Relaxed point defects in KB5C (P4/nmm)

Each is one defect in a periodic cell, named by the atoms that it adds and removes. Nearby atoms may have rearranged, and its site needn't be the most stable one. Unless it was free, the lattice is the bulk crystal's, which may come from another functional.

One interstitial H atom (B80C16HK16, charge +1), relaxed in HSE06:
113
Lattice="5.944 5.944 -7.9203 5.944 -5.944 -7.9203 -5.944 5.944 -7.9203" pbc="T T T"
B 5.334 5.334 -21.716
B 4.463 4.463 -20.474
K 7.434 4.446 -19.791
K 4.428 7.427 -19.777
C 4.461 4.461 -18.866
B 2.368 2.365 -17.887
B 6.559 2.368 -17.89
B 8.309 2.367 -17.89
B 2.366 6.565 -17.894
B 2.365 8.313 -17.89
B 5.339 3.588 -17.754
B 3.589 5.341 -17.756
B 5.338 5.338 -17.754
B 3.588 3.587 -17.748
C 1.491 1.467 -16.789
C 7.434 1.492 -16.776
C 1.49 7.439 -16.776
B 4.464 4.463 -16.515
K 4.498 1.487 -15.859
K 10.371 1.487 -15.857
K 1.49 4.595 -15.915
K 1.49 10.361 -15.859
B 1.489 1.38 -15.212
B 7.434 1.491 -15.168
B 1.491 7.439 -15.165
C 4.464 4.459 -14.906
H 1.489 2.722 -14.747
B 0.61 0.603 -13.935
B 2.368 0.603 -13.935
B 6.559 0.617 -13.929
B 8.309 0.616 -13.93
B 0.527 2.333 -13.852
B 2.452 2.333 -13.857
B 6.561 2.367 -13.929
B 8.308 2.366 -13.93
B 0.615 6.56 -13.927
B 2.364 6.56 -13.927
B 0.614 8.31 -13.928
B 2.367 8.309 -13.927
B 3.59 -0.608 -13.793
B 5.336 -0.6 -13.793
B 9.532 -0.601 -13.794
B -0.631 3.592 -13.775
B 3.61 3.593 -13.777
B 5.346 3.587 -13.793
B -0.602 5.335 -13.791
B 3.582 5.335 -13.792
B 5.338 5.339 -13.791
B -0.602 9.532 -13.794
C 1.491 1.496 -12.822
C 7.435 1.491 -12.816
C 1.49 7.436 -12.814
B 4.461 -1.48 -12.553
B -1.491 4.471 -12.548
B 4.471 4.47 -12.549
K 7.434 -1.48 -11.887
K 4.497 1.484 -11.856
K 1.49 4.491 -11.861
K -1.479 7.439 -11.883
B 1.491 1.495 -11.203
B 7.434 1.495 -11.209
B 1.491 7.436 -11.206
C 4.463 -1.483 -10.945
C -1.484 4.465 -10.945
C 4.465 4.465 -10.946
B 6.557 -3.579 -9.966
B 0.614 0.615 -9.974
B 2.367 0.615 -9.974
B 6.558 0.621 -9.973
B 0.613 2.369 -9.973
B 2.368 2.37 -9.973
B 6.559 2.369 -9.97
B -3.572 6.553 -9.98
B 0.615 6.561 -9.969
B 2.366 6.561 -9.969
B 3.585 -2.356 -9.832
B 5.337 -2.357 -9.827
B 3.586 -0.606 -9.832
B 5.335 -0.603 -9.835
B -2.356 3.587 -9.833
B -0.606 3.589 -9.834
B 3.588 3.589 -9.836
B 5.338 3.587 -9.834
B -2.356 5.336 -9.833
B -0.605 5.339 -9.833
B 3.586 5.339 -9.834
B 5.337 5.337 -9.834
C 1.49 1.492 -8.862
B 4.462 -1.482 -8.594
B -1.481 4.463 -8.595
B 4.463 4.463 -8.597
K 1.49 -1.479 -7.921
K -1.479 1.495 -7.919
K 4.46 1.495 -7.919
K 1.49 4.465 -7.918
B 1.489 1.495 -7.249
C 4.46 -1.485 -6.984
C -1.484 4.466 -6.987
C 4.463 4.464 -6.989
B 0.613 0.619 -6.01
B 2.366 0.619 -6.009
B 0.613 2.371 -6.01
B 2.366 2.371 -6.01
B 3.577 -2.356 -5.871
B 3.586 -0.603 -5.869
B -2.362 3.59 -5.873
B -0.61 3.592 -5.872
B 3.59 3.591 -5.873
C 1.489 1.496 -4.896
K 1.492 -1.483 -3.965
K -1.485 1.496 -3.962
B 1.491 1.489 -3.289
B 0.61 0.609 -2.059

One interstitial H atom (B80C16HK16, atomic moments summing to 0.6 μB), loosely relaxed in HSE06:
113
Lattice="5.944 5.944 -7.9203 5.944 -5.944 -7.9203 -5.944 5.944 -7.9203" pbc="T T T"
B 5.321 5.33 -21.715
B 4.445 4.453 -20.476
K 7.422 4.455 -19.801
K 4.446 7.43 -19.801
C 4.443 4.451 -18.868
B 2.354 2.363 -17.892
B 6.544 2.362 -17.891
B 8.296 2.363 -17.891
B 2.354 6.553 -17.891
B 2.355 8.304 -17.892
B 3.572 3.58 -17.755
B 5.324 3.581 -17.753
B 3.572 5.332 -17.754
B 5.321 5.33 -17.755
C 1.48 1.49 -16.779
C 7.421 1.488 -16.778
C 1.48 7.43 -16.778
B 4.444 4.452 -16.514
K 4.448 1.486 -15.843
K 10.39 1.49 -15.846
K 1.477 4.456 -15.844
K 7.417 4.459 -15.847
K 4.451 7.427 -15.846
K 1.482 10.397 -15.847
B 1.472 1.481 -15.173
B 7.421 1.485 -15.17
B 1.477 7.43 -15.17
C 4.445 4.453 -14.904
B 0.593 0.602 -13.945
B 2.35 0.605 -13.935
B 6.547 0.606 -13.936
B 8.297 0.608 -13.933
B 0.597 2.359 -13.935
B 2.345 2.354 -13.922
B 6.544 2.358 -13.931
B 8.295 2.359 -13.933
B 0.597 6.556 -13.936
B 2.35 6.553 -13.931
B 0.6 8.305 -13.933
B 2.351 8.303 -13.932
B 3.572 -0.615 -13.797
B 5.325 -0.617 -13.799
B 9.516 -0.613 -13.795
B -0.624 3.581 -13.797
B 3.567 3.575 -13.777
B 5.32 3.577 -13.791
B -0.626 5.334 -13.799
B 3.569 5.328 -13.792
B 5.321 5.329 -13.792
B -0.621 9.525 -13.795
C 1.455 1.463 -12.83
C 7.422 1.482 -12.819
C 1.474 7.43 -12.819
B 4.448 -1.489 -12.558
B -1.498 4.457 -12.557
B 4.451 4.459 -12.55
K 7.42 -1.487 -11.882
K 4.507 1.437 -11.896
K 1.429 4.515 -11.896
K 7.421 4.458 -11.88
K -1.496 7.428 -11.881
K 4.449 7.43 -11.879
H 2.706 2.713 -11.292
B 1.46 1.467 -11.229
B 7.423 1.484 -11.208
B 1.476 7.432 -11.208
C 4.449 -1.486 -10.947
C -1.494 4.457 -10.947
C 4.47 4.479 -10.941
B 2.382 2.389 -10.064
B 6.547 -3.58 -9.971
B 0.59 0.599 -9.969
B 2.359 0.619 -9.953
B 6.548 0.61 -9.969
B 0.61 2.367 -9.952
B 6.549 2.362 -9.97
B -3.589 6.555 -9.971
B 0.601 6.556 -9.969
B 2.353 6.557 -9.97
B 3.573 -2.36 -9.834
B 5.324 -2.362 -9.834
B 3.572 -0.609 -9.83
B 5.325 -0.611 -9.832
B -2.369 3.581 -9.834
B -0.617 3.58 -9.83
B 3.596 3.604 -9.824
B 5.331 3.584 -9.834
B -2.371 5.333 -9.834
B -0.62 5.333 -9.832
B 3.576 5.339 -9.835
B 5.336 5.344 -9.826
C 1.442 1.451 -8.849
B 4.447 -1.488 -8.597
B -1.496 4.456 -8.597
B 4.472 4.481 -8.587
K 4.439 1.493 -7.932
K 1.485 4.447 -7.933
B 1.466 1.475 -7.249
C 4.444 -1.488 -6.989
C -1.496 4.453 -6.989
C 4.451 4.459 -6.986
B 0.597 0.606 -6.008
B 2.348 0.607 -6.008
B 0.598 2.357 -6.008
B 2.349 2.358 -6.015
B 3.57 -2.363 -5.875
B 3.569 -0.612 -5.874
B -2.371 3.579 -5.875
B -0.621 3.577 -5.874
B 3.571 3.579 -5.878
C 1.478 1.486 -4.896
B 1.481 1.489 -3.289
B 0.607 0.615 -2.048

One interstitial H atom (B80C16HK16, charge -1), relaxed in HSE06:
113
Lattice="5.944 5.944 -7.9203 5.944 -5.944 -7.9203 -5.944 5.944 -7.9203" pbc="T T T"
B 5.311 5.319 -21.722
B 4.432 4.44 -20.478
C 4.425 4.434 -18.87
B 2.355 2.365 -17.876
B 6.542 2.365 -17.886
B 8.293 2.375 -17.888
B 2.357 6.551 -17.886
B 2.367 8.302 -17.888
B 3.566 3.575 -17.752
B 5.319 3.581 -17.752
B 3.571 5.328 -17.752
B 5.315 5.324 -17.771
C 1.485 1.494 -16.765
C 7.424 1.492 -16.775
C 1.485 7.432 -16.775
B 4.44 4.448 -16.515
K 4.441 1.485 -15.834
K 10.389 1.494 -15.845
K 1.477 4.449 -15.829
K 1.486 10.394 -15.839
B 1.463 1.471 -15.165
B 7.421 1.485 -15.168
B 1.477 7.429 -15.168
C 4.444 4.452 -14.901
B 0.58 0.588 -13.958
B 2.34 0.599 -13.926
B 6.547 0.6 -13.936
B 8.295 0.602 -13.932
B 0.59 2.349 -13.927
B 2.332 2.34 -13.904
B 6.542 2.355 -13.928
B 8.294 2.356 -13.928
B 0.592 6.555 -13.936
B 2.347 6.55 -13.928
B 0.594 8.303 -13.932
B 2.348 8.302 -13.928
B 3.567 -0.62 -13.796
B 5.323 -0.622 -13.8
B 9.51 -0.621 -13.797
B -0.629 3.576 -13.796
B 3.559 3.567 -13.764
B 5.311 3.57 -13.787
B -0.631 5.332 -13.8
B 3.562 5.319 -13.787
B 5.314 5.323 -13.781
B -0.629 9.518 -13.797
C 1.417 1.426 -12.823
C 7.422 1.478 -12.817
C 1.47 7.43 -12.816
B 4.447 -1.488 -12.554
B -1.497 4.456 -12.555
B 4.456 4.464 -12.544
K 1.475 -1.465 -11.864
K 7.419 -1.493 -11.88
K 4.523 1.418 -11.899
K -1.475 1.484 -11.87
K 1.412 4.528 -11.897
K 7.421 4.461 -11.872
K -1.503 7.427 -11.885
K 4.453 7.43 -11.876
H 2.786 2.784 -11.551
B 1.416 1.425 -11.21
B 7.428 1.483 -11.204
B 1.474 7.437 -11.204
C 4.449 -1.478 -10.943
C -1.486 4.457 -10.943
C 4.506 4.516 -10.94
B 2.475 2.48 -10.384
B 6.55 -3.576 -9.958
B 6.551 0.614 -9.962
B 6.559 2.37 -9.967
B -3.585 6.559 -9.959
B 0.605 6.559 -9.962
B 2.361 6.567 -9.968
B 0.579 0.589 -9.939
B 2.387 0.717 -9.918
B 0.709 2.397 -9.916
B 3.614 3.621 -9.857
B 5.325 -2.355 -9.83
B 3.569 -2.342 -9.832
B 3.57 -0.578 -9.828
B 5.327 -0.607 -9.825
B -2.353 3.578 -9.833
B -0.588 3.578 -9.828
B 5.347 3.604 -9.837
B -2.365 5.332 -9.83
B -0.616 5.335 -9.826
B 3.595 5.354 -9.837
B 5.355 5.363 -9.815
C 1.341 1.351 -8.788
B 4.443 -1.478 -8.596
B -1.487 4.453 -8.596
B 4.473 4.482 -8.595
K 4.378 1.516 -7.961
K 1.507 4.384 -7.959
K 1.468 -1.451 -7.932
K -1.46 1.479 -7.937
B 1.415 1.424 -7.229
C 4.438 -1.486 -6.986
C -1.495 4.447 -6.986
C 4.441 4.449 -6.99
B 0.586 0.595 -5.954
B 2.335 0.598 -5.987
B 0.59 2.343 -5.987
B 2.333 2.342 -6.003
B 3.568 -2.365 -5.872
B 3.561 -0.616 -5.867
B -2.374 3.577 -5.872
B -0.624 3.57 -5.866
B 3.559 3.567 -5.88
C 1.474 1.483 -4.865
B 1.485 1.494 -3.27
B 0.615 0.624 -2.031
